Relaxed structures from a DFT study of S substituting for Co at the coincidence interface of Si-terminated CoSi2(111) with two sheets of graphene

They can include metastable forms and reference structures, such as a clean host or a free molecule. Learned potentials proposed many of the starting structures, and made any amorphous part.

A periodic cell (Co31SSi64), relaxed in r2SCAN+rVV10:
96
Lattice="10.6141 0 0 0 10.6141 0 0 0 10.6141" pbc="T T T"
Si 1.296 1.336 1.327
Si 9.314 1.337 1.326
Si 1.323 3.989 1.322
Si 3.974 4.016 1.325
Si 6.635 4.016 1.328
Si 9.288 3.987 1.318
Si 1.326 6.638 1.317
Si 3.974 6.612 1.329
Si 6.637 6.61 1.324
Si 9.287 6.639 1.321
Si 1.297 9.29 1.327
Si 9.316 9.29 1.325
Si 3.861 1.451 1.442
Si 6.75 1.45 1.44
Si 3.862 9.176 1.44
Si 6.749 9.176 1.441
Co 2.674 0.006 2.626
Co 7.938 0.007 2.628
Co 5.305 2.639 2.627
Co 7.961 5.314 2.65
Co 5.306 7.989 2.628
Co 10.613 7.965 2.65
Co 10.611 2.662 2.651
Co 2.651 5.314 2.651
Si 1.326 1.332 3.977
Si 3.976 1.337 4.004
Si 6.633 1.337 4.007
Si 9.287 1.33 3.975
Si 1.325 3.987 3.974
Si 3.982 3.989 3.978
Si 6.631 3.987 3.977
Si 9.284 3.986 3.978
Si 1.325 6.64 3.979
Si 3.983 6.638 3.976
Si 6.629 6.64 3.979
Si 9.287 6.64 3.974
Si 1.327 9.295 3.974
Si 3.973 9.291 4.007
Si 6.638 9.29 4.004
Si 9.287 9.296 3.979
Co 5.306 0.006 5.303
Co 10.613 0.006 5.303
Co 2.65 2.663 5.303
Co 7.962 2.661 5.302
Co 5.306 5.313 5.303
Co 10.613 5.313 5.303
Co 2.65 7.966 5.303
Co 7.961 7.964 5.303
Si 1.325 1.331 6.626
Si 3.974 1.337 6.602
Si 6.639 1.335 6.599
Si 9.285 1.331 6.632
Si 1.325 3.986 6.632
Si 3.983 3.987 6.627
Si 6.629 3.988 6.63
Si 9.287 3.986 6.627
Si 1.327 6.64 6.628
Si 3.981 6.64 6.629
Si 6.63 6.638 6.628
Si 9.287 6.64 6.631
Si 1.324 9.297 6.63
Si 3.979 9.289 6.599
Si 6.636 9.29 6.601
Si 9.286 9.295 6.628
Co 2.674 0.006 7.978
Co 7.938 0.006 7.979
Co 5.305 2.637 7.978
Co 10.613 2.662 7.956
Co 2.651 5.313 7.956
Co 7.961 5.313 7.955
Co 0 7.965 7.955
Co 5.307 7.987 7.979
Si 6.749 1.449 9.166
Si 3.862 1.451 9.164
Si 3.862 9.176 9.165
Si 6.751 9.175 9.164
Si 1.296 1.336 9.28
Si 9.315 1.337 9.279
Si 1.325 3.987 9.284
Si 3.974 4.016 9.282
Si 6.638 4.014 9.277
Si 9.285 3.988 9.289
Si 1.323 6.64 9.288
Si 3.977 6.611 9.278
Si 6.637 6.611 9.28
Si 9.288 6.637 9.284
Si 1.297 9.29 9.28
Si 9.316 9.29 9.279
Co -0.001 0.006 10.61
S 5.307 0.006 10.61
Co 2.673 2.637 10.609
Co 7.935 2.638 10.61
Co 5.306 5.313 10.61
Co 10.613 5.313 10.61
Co 2.677 7.989 10.609
Co 7.939 7.989 10.61

A periodic cell (C84Co35SSi72), relaxed in r2SCAN+rVV10 with the first 69 atoms held:
192
Lattice="5.6295 9.7506 0 -11.259 0 0 0 0 20.6422" pbc="T T T"
C -9.938 0.454 15.361
C -2.432 0.453 15.366
C -4.844 0.918 15.366
C -1.091 0.918 15.361
C -7.257 1.382 15.364
C -3.504 1.382 15.369
C -9.669 1.847 15.358
C -5.916 1.847 15.364
C -8.33 2.31 15.364
C -0.823 2.311 15.358
C -3.235 2.775 15.366
C 0.517 2.775 15.361
C -5.648 3.239 15.358
C -1.894 3.239 15.364
C -8.061 3.704 15.366
C -4.308 3.704 15.361
C -6.72 4.168 15.361
C 0.786 4.169 15.366
C -1.627 4.632 15.364
C 2.126 4.632 15.369
C -4.04 5.097 15.358
C -0.287 5.098 15.364
C -6.452 5.561 15.358
C -2.7 5.56 15.364
C -5.112 6.025 15.361
C 2.394 6.025 15.366
C -0.019 6.489 15.358
C 3.735 6.489 15.364
C -2.432 6.954 15.366
C 1.321 6.954 15.361
C -4.844 7.419 15.366
C -1.091 7.419 15.361
C -3.504 7.883 15.369
C 4.002 7.883 15.364
C -5.916 8.348 15.364
C 1.59 8.347 15.358
C -0.823 8.812 15.358
C 2.929 8.811 15.364
C -3.236 9.276 15.366
C 0.517 9.275 15.361
C -1.895 9.74 15.364
C 5.611 9.74 15.358
Si -9.134 0.296 18.769
Si -5.378 0.299 18.769
Si -1.629 0.3 18.769
Si -3.504 3.547 18.769
Si 0.252 3.55 18.769
Si -7.258 3.551 18.769
Si -5.378 6.8 18.769
Si -1.629 6.801 18.769
Si 2.125 6.797 18.769
Co -9.133 2.464 19.424
Co -5.382 2.466 19.424
Co -1.626 2.467 19.424
Co -7.255 5.717 19.424
Co -3.503 5.714 19.424
Co 0.248 5.716 19.424
Co -5.382 8.966 19.424
Co -1.626 8.968 19.424
Co 2.126 8.964 19.424
Si -7.257 1.382 20.189
Si -3.504 1.382 20.186
Si 0.249 1.382 20.189
Si -5.38 4.632 20.189
Si -1.627 4.632 20.189
Si 2.126 4.632 20.186
Si -3.504 7.883 20.186
Si 0.249 7.883 20.189
Si 4.002 7.883 20.189
Si -9.134 2.464 1.065
Si -5.381 2.463 1.068
Si -1.628 2.464 1.065
Si -7.258 5.712 1.064
Si -3.503 5.712 1.065
Si 0.248 5.713 1.064
Si -5.382 8.963 1.058
Si -1.626 8.963 1.065
Si 2.123 8.962 1.065
Co -7.258 1.379 1.839
Co -3.503 1.379 1.838
Co 0.248 1.379 1.831
Co -5.381 4.631 1.84
Co -1.626 4.63 1.843
Co 2.124 4.63 1.841
Co -3.505 7.879 1.829
Co 0.248 7.878 1.843
Co 4.001 7.879 1.832
Si -9.135 0.295 2.561
Si -5.381 0.297 2.576
Si -1.628 0.295 2.565
Si -7.256 3.544 2.577
Si -3.506 3.545 2.579
Si 0.249 3.541 2.571
Si -5.381 6.797 2.565
Si -1.632 6.798 2.571
Si 2.128 6.798 2.572
Si -7.264 1.369 4.139
Si -3.51 1.369 4.138
Si 0.241 1.372 4.118
Si -5.388 4.62 4.141
Si -1.636 4.618 4.138
Si 2.118 4.619 4.136
Si -3.509 7.869 4.116
Si 0.241 7.869 4.137
Si 3.993 7.868 4.118
Co -9.148 0.282 4.854
Co -5.387 0.285 4.875
Co -1.628 0.28 4.86
Co -7.265 3.536 4.877
Co -3.512 3.535 4.878
Co 0.241 3.531 4.873
Co -5.388 6.794 4.861
Co -1.64 6.787 4.874
Co 2.121 6.787 4.874
Si -9.134 2.462 5.631
Si -5.388 2.452 5.65
Si -1.642 2.461 5.634
Si -7.271 5.69 5.633
Si -3.506 5.69 5.633
Si 0.24 5.702 5.638
Si -1.623 8.954 5.629
Si 2.105 8.953 5.633
Si -5.386 8.954 5.681
Si -9.113 0.3 7.092
Si -1.665 0.3 7.097
Si -5.389 6.745 7.097
Si -5.388 0.257 7.185
Si -7.288 3.544 7.186
Si -3.489 3.545 7.187
Si 0.24 3.567 7.161
Si -1.606 6.765 7.162
Si 2.09 6.766 7.162
Co -9.176 2.388 7.932
Co -5.389 2.448 7.94
Co -1.602 2.389 7.935
Co 0.242 5.699 7.917
Co -7.23 5.755 7.934
Co -3.547 5.756 7.933
Co -1.703 8.952 7.929
Co 2.185 8.951 7.934
Si -7.242 1.38 8.582
Si -3.537 1.382 8.577
Si 0.241 1.369 8.625
Si -5.388 4.587 8.578
Si -1.661 4.601 8.58
Si 2.141 4.601 8.573
Si -3.509 7.864 8.615
Si 0.239 7.895 8.573
Si 3.983 7.858 8.634
S -5.389 8.942 9.39
C -6.248 0.434 12.036
C -4.908 0.899 12.031
C -7.322 1.363 12.041
C -4.641 2.292 12.028
C -7.052 2.757 12.026
C -3.3 2.756 12.035
C -5.713 3.22 12.027
C 1.794 3.22 12.047
C -8.125 3.685 12.03
C -0.618 3.684 12.041
C -3.032 4.15 12.032
C 0.722 4.149 12.034
C -5.444 4.614 12.048
C -1.691 4.613 12.028
C -7.856 5.079 12.039
C 0.989 5.542 12.025
C -1.423 6.007 12.036
C 2.33 6.007 12.038
C -0.083 6.47 12.032
C 0.186 7.864 12.038
C -2.495 0.435 12.096
C -8.662 0.899 12.096
C 0.185 1.364 12.145
C -9.733 1.828 12.099
C -2.227 1.829 12.074
C -0.887 2.292 12.087
C -4.104 5.079 12.056
C -6.517 5.544 12.066
C -3.835 6.471 12.1
C -6.247 6.935 12.122
C -2.495 6.935 12.077
C 2.598 7.4 12.062
C 3.938 7.865 12.118
C -2.227 8.328 12.091
C 1.526 8.329 12.051
C -0.888 8.792 12.052
C -3.3 9.256 12.147
C 1.794 9.721 12.055
C -4.907 7.399 12.167
C -4.638 8.793 12.218
C 4.207 9.259 12.161
C 5.546 9.723 12.216

A slab (C84Co35SSi72), relaxed in r2SCAN+rVV10 with the first 69 atoms held:
192
Lattice="5.6295 9.7506 0 -11.259 0 0 0 0 30.24" pbc="T T F"
C -9.938 0.454 9.83
C -2.432 0.453 9.834
C -4.844 0.918 9.834
C -1.091 0.918 9.83
C -7.257 1.382 9.833
C -3.504 1.382 9.837
C -9.669 1.847 9.827
C -5.916 1.847 9.832
C -8.33 2.31 9.832
C -0.823 2.311 9.827
C -3.235 2.775 9.834
C 0.517 2.775 9.83
C -5.648 3.239 9.827
C -1.894 3.239 9.832
C -8.061 3.704 9.834
C -4.308 3.704 9.83
C -6.72 4.168 9.83
C 0.786 4.169 9.834
C -1.627 4.632 9.833
C 2.126 4.632 9.837
C -4.04 5.097 9.827
C -0.287 5.098 9.832
C -6.452 5.561 9.827
C -2.7 5.56 9.832
C -5.112 6.025 9.83
C 2.394 6.025 9.834
C -0.019 6.489 9.827
C 3.735 6.489 9.832
C -2.432 6.954 9.834
C 1.321 6.954 9.83
C -4.844 7.419 9.834
C -1.091 7.419 9.83
C -3.504 7.883 9.837
C 4.002 7.883 9.833
C -5.916 8.348 9.832
C 1.59 8.347 9.827
C -0.823 8.812 9.827
C 2.929 8.811 9.832
C -3.236 9.276 9.834
C 0.517 9.275 9.83
C -1.895 9.74 9.832
C 5.611 9.74 9.827
Si -9.134 0.296 13.237
Si -5.378 0.299 13.237
Si -1.629 0.3 13.237
Si -3.504 3.547 13.237
Si 0.252 3.55 13.237
Si -7.258 3.551 13.237
Si -5.378 6.8 13.237
Si -1.629 6.801 13.237
Si 2.125 6.797 13.237
Co -9.133 2.464 13.892
Co -5.382 2.466 13.892
Co -1.626 2.467 13.892
Co -7.255 5.717 13.892
Co -3.503 5.714 13.892
Co 0.248 5.716 13.892
Co -5.382 8.966 13.892
Co -1.626 8.968 13.892
Co 2.126 8.964 13.892
Si -7.257 1.382 14.658
Si -3.504 1.382 14.655
Si 0.249 1.382 14.657
Si -5.38 4.632 14.657
Si -1.627 4.632 14.658
Si 2.126 4.632 14.655
Si -3.504 7.883 14.655
Si 0.249 7.883 14.657
Si 4.002 7.883 14.658
C -6.278 0.408 6.458
C -2.525 0.408 6.458
C -8.691 0.873 6.458
C -4.938 0.873 6.458
C -7.351 1.337 6.458
C 0.156 1.337 6.458
C -9.763 1.801 6.458
C -2.257 1.801 6.458
C -4.67 2.266 6.458
C -0.917 2.265 6.458
C -7.082 2.73 6.458
C -3.329 2.73 6.458
C -5.742 3.194 6.458
C 1.764 3.194 6.458
C -8.155 3.658 6.458
C -0.649 3.658 6.458
C -3.061 4.123 6.458
C 0.691 4.123 6.458
C -5.474 4.587 6.458
C -1.721 4.587 6.458
C -7.887 5.052 6.458
C -4.134 5.051 6.458
C -6.546 5.516 6.458
C 0.96 5.516 6.458
C -1.453 5.98 6.458
C 2.3 5.98 6.458
C -3.866 6.444 6.458
C -0.113 6.444 6.458
C -6.278 6.909 6.458
C -2.525 6.909 6.458
C -4.938 7.373 6.458
C 2.568 7.373 6.458
C 0.155 7.837 6.458
C 3.908 7.837 6.458
C -2.257 8.302 6.458
C 1.496 8.302 6.458
C -4.67 8.766 6.457
C -0.917 8.766 6.458
C -3.33 9.23 6.458
C 4.177 9.23 6.458
C 1.764 9.695 6.458
C 5.517 9.694 6.458
Si -9.133 2.466 16.179
Si -5.382 2.464 16.182
Si -1.63 2.466 16.178
Si -7.258 5.713 16.178
Si -3.504 5.711 16.179
Si 0.248 5.714 16.176
Si -5.382 8.964 16.177
Si -1.626 8.965 16.178
Si 2.122 8.965 16.178
Co 0.248 1.382 16.945
Co -3.504 7.88 16.943
Co 4 7.881 16.946
Co -7.259 1.38 16.957
Co -3.503 1.381 16.955
Co -5.381 4.632 16.957
Co -1.627 4.631 16.961
Co 2.124 4.632 16.958
Co 0.248 7.879 16.959
Si -9.136 0.296 17.688
Si -5.381 0.299 17.698
Si -1.627 0.297 17.69
Si -7.256 3.547 17.699
Si -3.506 3.547 17.701
Si 0.249 3.543 17.689
Si -5.381 6.8 17.69
Si -1.632 6.8 17.689
Si 2.128 6.8 17.689
Si 0.239 1.376 19.234
Si -3.511 7.872 19.233
Si 3.99 7.872 19.234
Si -7.27 1.37 19.261
Si -3.509 1.371 19.26
Si -5.39 4.627 19.261
Si -1.638 4.622 19.259
Si 2.117 4.622 19.258
Si 0.24 7.873 19.258
Co -9.156 0.282 19.986
Co -5.389 0.287 20.002
Co -1.624 0.282 19.989
Co -7.268 3.54 20.003
Co -3.513 3.54 20.005
Co 0.239 3.534 19.995
Co -5.389 6.804 19.989
Co -1.642 6.792 19.995
Co 2.121 6.792 19.995
Si -9.138 2.46 20.762
Si -5.39 2.456 20.77
Si -1.642 2.46 20.764
Si -7.267 5.7 20.763
Si -3.512 5.7 20.765
Si 0.239 5.706 20.757
Si -5.389 8.956 20.818
Si -1.631 8.959 20.761
Si 2.11 8.958 20.763
Si -9.144 0.287 22.234
Si -1.638 0.287 22.236
Si -5.391 6.788 22.237
Si -5.39 0.258 22.313
Si -7.293 3.552 22.314
Si -3.49 3.552 22.315
Si 0.238 3.564 22.293
Si -1.615 6.774 22.293
Si 2.093 6.774 22.294
Co 0.238 5.704 23.031
Co -9.186 2.393 23.064
Co -1.598 2.394 23.067
Co -5.392 2.453 23.052
Co -7.236 5.767 23.066
Co -3.546 5.769 23.067
Co -1.709 8.95 23.064
Co 2.187 8.949 23.065
Si 0.238 1.288 23.749
Si -7.248 1.383 23.699
Si -3.536 1.384 23.701
Si -5.391 4.596 23.702
Si -1.665 4.606 23.707
Si 2.14 4.605 23.706
Si -3.588 7.914 23.746
Si 0.238 7.901 23.705
Si 4.069 7.915 23.744
S -5.389 8.957 24.842

A slab (C84Co35SSi72), relaxed in r2SCAN+rVV10 with the first 69 atoms held:
192
Lattice="5.6295 9.7506 0 -11.259 0 0 0 0 30.24" pbc="T T F"
C -9.938 0.454 9.83
C -2.432 0.453 9.834
C -4.844 0.918 9.834
C -1.091 0.918 9.83
C -7.257 1.382 9.833
C -3.504 1.382 9.837
C -9.669 1.847 9.827
C -5.916 1.847 9.832
C -8.33 2.31 9.832
C -0.823 2.311 9.827
C -3.235 2.775 9.834
C 0.517 2.775 9.83
C -5.648 3.239 9.827
C -1.894 3.239 9.832
C -8.061 3.704 9.834
C -4.308 3.704 9.83
C -6.72 4.168 9.83
C 0.786 4.169 9.834
C -1.627 4.632 9.833
C 2.126 4.632 9.837
C -4.04 5.097 9.827
C -0.287 5.098 9.832
C -6.452 5.561 9.827
C -2.7 5.56 9.832
C -5.112 6.025 9.83
C 2.394 6.025 9.834
C -0.019 6.489 9.827
C 3.735 6.489 9.832
C -2.432 6.954 9.834
C 1.321 6.954 9.83
C -4.844 7.419 9.834
C -1.091 7.419 9.83
C -3.504 7.883 9.837
C 4.002 7.883 9.833
C -5.916 8.348 9.832
C 1.59 8.347 9.827
C -0.823 8.812 9.827
C 2.929 8.811 9.832
C -3.236 9.276 9.834
C 0.517 9.275 9.83
C -1.895 9.74 9.832
C 5.611 9.74 9.827
Si -9.134 0.296 13.237
Si -5.378 0.299 13.237
Si -1.629 0.3 13.237
Si -3.504 3.547 13.237
Si 0.252 3.55 13.237
Si -7.258 3.551 13.237
Si -5.378 6.8 13.237
Si -1.629 6.801 13.237
Si 2.125 6.797 13.237
Co -9.133 2.464 13.892
Co -5.382 2.466 13.892
Co -1.626 2.467 13.892
Co -7.255 5.717 13.892
Co -3.503 5.714 13.892
Co 0.248 5.716 13.892
Co -5.382 8.966 13.892
Co -1.626 8.968 13.892
Co 2.126 8.964 13.892
Si -7.257 1.382 14.658
Si -3.504 1.382 14.655
Si 0.249 1.382 14.657
Si -5.38 4.632 14.657
Si -1.627 4.632 14.658
Si 2.126 4.632 14.655
Si -3.504 7.883 14.655
Si 0.249 7.883 14.657
Si 4.002 7.883 14.658
S -5.104 9.127 4.309
C -4.55 8.646 6.073
C -5.672 9.619 6.073
C 0.254 1.272 6.349
C -2.436 0.306 6.433
C -8.593 0.768 6.423
C -9.678 1.71 6.42
C -2.165 1.705 6.428
C -0.819 2.177 6.429
C -3.775 6.338 6.431
C -6.175 6.805 6.421
C -2.429 6.81 6.429
C -4.848 7.242 6.351
C 3.999 7.747 6.422
C -2.157 8.209 6.434
C -3.205 9.143 6.352
C 4.242 9.123 6.35
C -6.185 0.311 6.496
C -4.844 0.776 6.499
C -7.255 1.238 6.488
C -4.576 2.163 6.492
C -6.987 2.631 6.504
C -3.23 2.626 6.471
C -9.404 3.101 6.486
C -5.649 3.091 6.502
C -8.06 3.564 6.506
C -0.554 3.568 6.479
C -2.964 4.023 6.481
C 0.786 4.029 6.49
C -5.38 4.486 6.49
C -1.63 4.492 6.481
C -4.039 4.946 6.48
C -7.793 4.951 6.505
C -6.449 5.414 6.487
C 1.055 5.425 6.501
C -1.364 5.889 6.471
C 2.393 5.884 6.504
C -0.018 6.352 6.492
C 2.662 7.277 6.487
C 0.25 7.74 6.498
C 1.591 8.204 6.495
C -0.819 8.671 6.489
C 1.855 9.595 6.488
Si -9.138 2.462 16.178
Si -5.382 2.464 16.183
Si -1.625 2.462 16.178
Si -7.256 5.719 16.178
Si -3.506 5.718 16.178
Si 0.248 5.715 16.175
Si -5.382 8.965 16.175
Si -1.632 8.964 16.178
Si 2.128 8.963 16.178
Co -1.628 4.631 16.949
Co 2.126 4.632 16.948
Co 0.248 7.882 16.949
Co -7.264 1.377 16.962
Co -3.498 1.378 16.959
Co 0.248 1.379 16.956
Co -5.381 4.638 16.961
Co -3.507 7.883 16.955
Co 4.004 7.883 16.957
Si -9.137 0.296 17.712
Si -5.38 0.298 17.684
Si -1.626 0.297 17.712
Si -7.257 3.548 17.684
Si -3.504 3.548 17.684
Si 0.249 3.547 17.685
Si -5.382 6.801 17.712
Si -1.63 6.799 17.685
Si 2.126 6.799 17.685
Si 0.239 1.377 19.243
Si -1.634 4.624 19.248
Si 2.112 4.625 19.246
Si -3.511 7.872 19.242
Si 0.238 7.87 19.247
Si 3.988 7.871 19.243
Si -7.285 1.363 19.264
Si -3.496 1.363 19.262
Si -5.391 4.644 19.264
Co -9.168 0.276 20.03
Co -5.391 0.286 19.98
Co -1.614 0.276 20.031
Co -7.271 3.542 19.98
Co -3.511 3.542 19.981
Co 0.239 3.539 19.988
Co -5.39 6.818 20.032
Co -1.639 6.79 19.988
Co 2.115 6.79 19.988
Si -5.39 2.457 20.739
Si 0.238 5.706 20.748
Si -9.139 2.465 20.756
Si -1.642 2.464 20.756
Si -7.271 5.699 20.757
Si -3.509 5.698 20.758
Si -5.39 8.957 20.791
Si -1.628 8.957 20.755
Si 2.106 8.957 20.757
Si -9.182 0.266 22.313
Si -5.39 0.272 22.28
Si -1.6 0.265 22.312
Si -7.282 3.547 22.28
Si -3.5 3.547 22.281
Si 0.239 3.555 22.282
Si -5.392 6.834 22.314
Si -1.625 6.781 22.282
Si 2.101 6.781 22.282
Co -9.142 2.419 23.048
Co -1.64 2.418 23.048
Co -5.391 2.455 23.015
Co -7.237 5.72 23.048
Co -3.548 5.721 23.049
Co 0.237 5.705 23.024
Co -1.667 8.975 23.047
Co 2.145 8.975 23.049
Si -7.227 1.395 23.676
Si -3.556 1.395 23.677
Si 0.239 1.488 23.711
Si -5.392 4.574 23.676
Si -1.65 4.615 23.689
Si 2.125 4.615 23.689
Si -3.415 7.816 23.709
Si 3.891 7.814 23.709
Si 0.238 7.884 23.688

A slab (C84Co36Si72), relaxed in r2SCAN+rVV10 with the first 69 atoms held:
192
Lattice="5.6295 9.7506 0 -11.259 0 0 0 0 30.24" pbc="T T F"
C -9.938 0.454 9.83
C -2.432 0.453 9.834
C -4.844 0.918 9.834
C -1.091 0.918 9.83
C -7.257 1.382 9.833
C -3.504 1.382 9.837
C -9.669 1.847 9.827
C -5.916 1.847 9.832
C -8.33 2.31 9.832
C -0.823 2.311 9.827
C -3.235 2.775 9.834
C 0.517 2.775 9.83
C -5.648 3.239 9.827
C -1.894 3.239 9.832
C -8.061 3.704 9.834
C -4.308 3.704 9.83
C -6.72 4.168 9.83
C 0.786 4.169 9.834
C -1.627 4.632 9.833
C 2.126 4.632 9.837
C -4.04 5.097 9.827
C -0.287 5.098 9.832
C -6.452 5.561 9.827
C -2.7 5.56 9.832
C -5.112 6.025 9.83
C 2.394 6.025 9.834
C -0.019 6.489 9.827
C 3.735 6.489 9.832
C -2.432 6.954 9.834
C 1.321 6.954 9.83
C -4.844 7.419 9.834
C -1.091 7.419 9.83
C -3.504 7.883 9.837
C 4.002 7.883 9.833
C -5.916 8.348 9.832
C 1.59 8.347 9.827
C -0.823 8.812 9.827
C 2.929 8.811 9.832
C -3.236 9.276 9.834
C 0.517 9.275 9.83
C -1.895 9.74 9.832
C 5.611 9.74 9.827
Si -9.134 0.296 13.237
Si -5.378 0.299 13.237
Si -1.629 0.3 13.237
Si -3.504 3.547 13.237
Si 0.252 3.55 13.237
Si -7.258 3.551 13.237
Si -5.378 6.8 13.237
Si -1.629 6.801 13.237
Si 2.125 6.797 13.237
Co -9.133 2.464 13.892
Co -5.382 2.466 13.892
Co -1.626 2.467 13.892
Co -7.255 5.717 13.892
Co -3.503 5.714 13.892
Co 0.248 5.716 13.892
Co -5.382 8.966 13.892
Co -1.626 8.968 13.892
Co 2.126 8.964 13.892
Si -7.257 1.382 14.658
Si -3.504 1.382 14.655
Si 0.249 1.382 14.657
Si -5.38 4.632 14.657
Si -1.627 4.632 14.658
Si 2.126 4.632 14.655
Si -3.504 7.883 14.655
Si 0.249 7.883 14.657
Si 4.002 7.883 14.658
C -6.266 0.398 6.458
C -2.513 0.397 6.458
C -8.679 0.862 6.458
C -4.926 0.862 6.458
C -7.338 1.326 6.458
C 0.168 1.326 6.457
C -9.751 1.79 6.458
C -2.245 1.79 6.458
C -4.658 2.255 6.457
C -0.905 2.255 6.457
C -7.07 2.719 6.458
C -3.317 2.719 6.458
C -5.73 3.183 6.457
C 1.776 3.183 6.457
C -8.143 3.648 6.458
C -0.636 3.648 6.458
C -3.049 4.112 6.458
C 0.704 4.112 6.458
C -5.462 4.576 6.457
C -1.709 4.576 6.458
C -7.874 5.041 6.458
C -4.122 5.04 6.457
C -6.534 5.505 6.457
C 0.972 5.505 6.457
C -1.441 5.969 6.458
C 2.312 5.969 6.458
C -3.853 6.434 6.457
C -0.1 6.433 6.457
C -6.266 6.898 6.458
C -2.513 6.898 6.458
C -4.926 7.362 6.458
C 2.58 7.362 6.458
C 0.168 7.827 6.457
C 3.921 7.826 6.458
C -2.245 8.291 6.458
C 1.508 8.291 6.457
C -4.658 8.755 6.457
C -0.905 8.755 6.457
C -3.317 9.219 6.458
C 4.189 9.219 6.458
C 1.776 9.684 6.457
C 5.529 9.684 6.457
Si -9.134 2.463 16.178
Si -5.382 2.464 16.178
Si -1.628 2.464 16.178
Si -7.258 5.714 16.178
Si -3.505 5.714 16.178
Si 0.248 5.714 16.178
Si -5.382 8.964 16.178
Si -1.628 8.964 16.178
Si 2.125 8.964 16.178
Co -7.257 1.381 16.955
Co -3.504 1.381 16.953
Co 0.249 1.381 16.954
Co -5.38 4.631 16.954
Co -1.628 4.631 16.955
Co 2.126 4.631 16.953
Co -3.504 7.881 16.953
Co 0.249 7.881 16.954
Co 4.002 7.881 16.955
Si -9.134 0.297 17.687
Si -5.38 0.298 17.687
Si -1.628 0.298 17.687
Si -7.257 3.548 17.687
Si -3.504 3.547 17.687
Si 0.249 3.548 17.687
Si -5.38 6.798 17.687
Si -1.628 6.798 17.687
Si 2.125 6.798 17.687
Si -7.27 1.369 19.256
Si -3.517 1.369 19.255
Si 0.236 1.369 19.256
Si -5.393 4.619 19.256
Si -1.64 4.619 19.256
Si 2.113 4.619 19.255
Si -3.517 7.87 19.255
Si 0.236 7.87 19.256
Si 3.989 7.869 19.256
Co -9.146 0.286 19.988
Co -5.393 0.286 19.988
Co -1.641 0.286 19.988
Co -7.27 3.536 19.988
Co -3.517 3.536 19.988
Co 0.236 3.536 19.988
Co -5.393 6.786 19.988
Co -1.64 6.786 19.988
Co 2.113 6.786 19.988
Si -9.146 2.453 20.762
Si -5.393 2.453 20.762
Si -1.64 2.453 20.762
Si -7.269 5.703 20.762
Si -3.516 5.703 20.762
Si 0.237 5.703 20.762
Si -5.393 8.954 20.762
Si -1.64 8.953 20.762
Si 2.113 8.953 20.762
Si -9.147 0.285 22.29
Si -5.394 0.285 22.29
Si -1.641 0.285 22.29
Si -7.27 3.535 22.29
Si -3.517 3.535 22.29
Si 0.236 3.535 22.29
Si -5.394 6.785 22.29
Si -1.641 6.785 22.29
Si 2.112 6.785 22.29
Co -9.147 2.451 23.045
Co -5.394 2.451 23.045
Co -1.641 2.451 23.045
Co -7.271 5.701 23.045
Co -3.518 5.701 23.045
Co 0.235 5.701 23.045
Co -5.394 8.951 23.044
Co -1.641 8.951 23.045
Co 2.112 8.951 23.045
Si -7.271 1.367 23.7
Si -3.518 1.367 23.7
Si 0.235 1.367 23.7
Si -5.394 4.617 23.7
Si -1.641 4.617 23.7
Si 2.111 4.617 23.7
Si -3.518 7.868 23.7
Si 0.235 7.868 23.7
Si 3.988 7.868 23.7
